Relaxed crystal structures

LiNi2RhO4 (Cmmm), relaxed in r2SCAN+U:
{"group": "Cmmm", "cell": {"a": 5.882, "b": 8.396, "c": 3.001}, "sites": [["Rh", "2a", 0, 0, 0], ["Li", "2b", 0.5, 0, 0], ["Ni", "4f", 0.25, 0.25, 0.5], ["O", "4i", 0, 0.2458, 0], ["O", "4h", 0.2387, 0, 0.5]]}

NiMnO2 (Fd-3m), relaxed in r2SCAN+U:
{"group": "Fd-3m", "origin": 2, "cell": {"a": 8.61}, "sites": [["Mn", "16c", 0, 0, 0], ["Ni", "16d", 0.5, 0.5, 0.5], ["O", "32e", 0.2541, 0.2541, 0.2541]]}

NiFeO2 (I41/amd), relaxed in r2SCAN+U:
{"group": "I4_1/amd", "origin": 2, "cell": {"a": 6.132, "c": 8.276}, "sites": [["Fe", "8c", 0, 0, 0], ["Ni", "8d", 0, 0, 0.5], ["O", "16h", 0, 0.4853, 0.2456]]}

NiCoO2 (Fd-3m), relaxed in PBE+U:
{"group": "Fd-3m", "origin": 2, "cell": {"a": 8.56}, "sites": [["Co", "16c", 0, 0, 0], ["Ni", "16d", 0.5, 0.5, 0.5], ["O", "32e", 0.2512, 0.2512, 0.2512]]}

Ni2PtO4 (Cmmm), relaxed in PBE+U:
{"group": "Cmmm", "cell": {"a": 6.019, "b": 8.694, "c": 3.084}, "sites": [["Pt", "2a", 0, 0, 0], ["Ni", "4f", 0.25, 0.25, 0.5], ["O", "4i", 0, 0.2337, 0], ["O", "4h", 0.2198, 0, 0.5]]}

PbNiO3 (Pnma), relaxed in PBE+U:
{"group": "Pnma", "cell": {"a": 5.502, "b": 8.289, "c": 5.278}, "sites": [["Pb", "4c", 0.0586, 0.25, 0.9653], ["Ni", "4b", 0, 0, 0.5], ["O", "4c", 0.4314, 0.25, 0.1418], ["O", "8d", 0.2946, 0.0792, 0.7038]]}
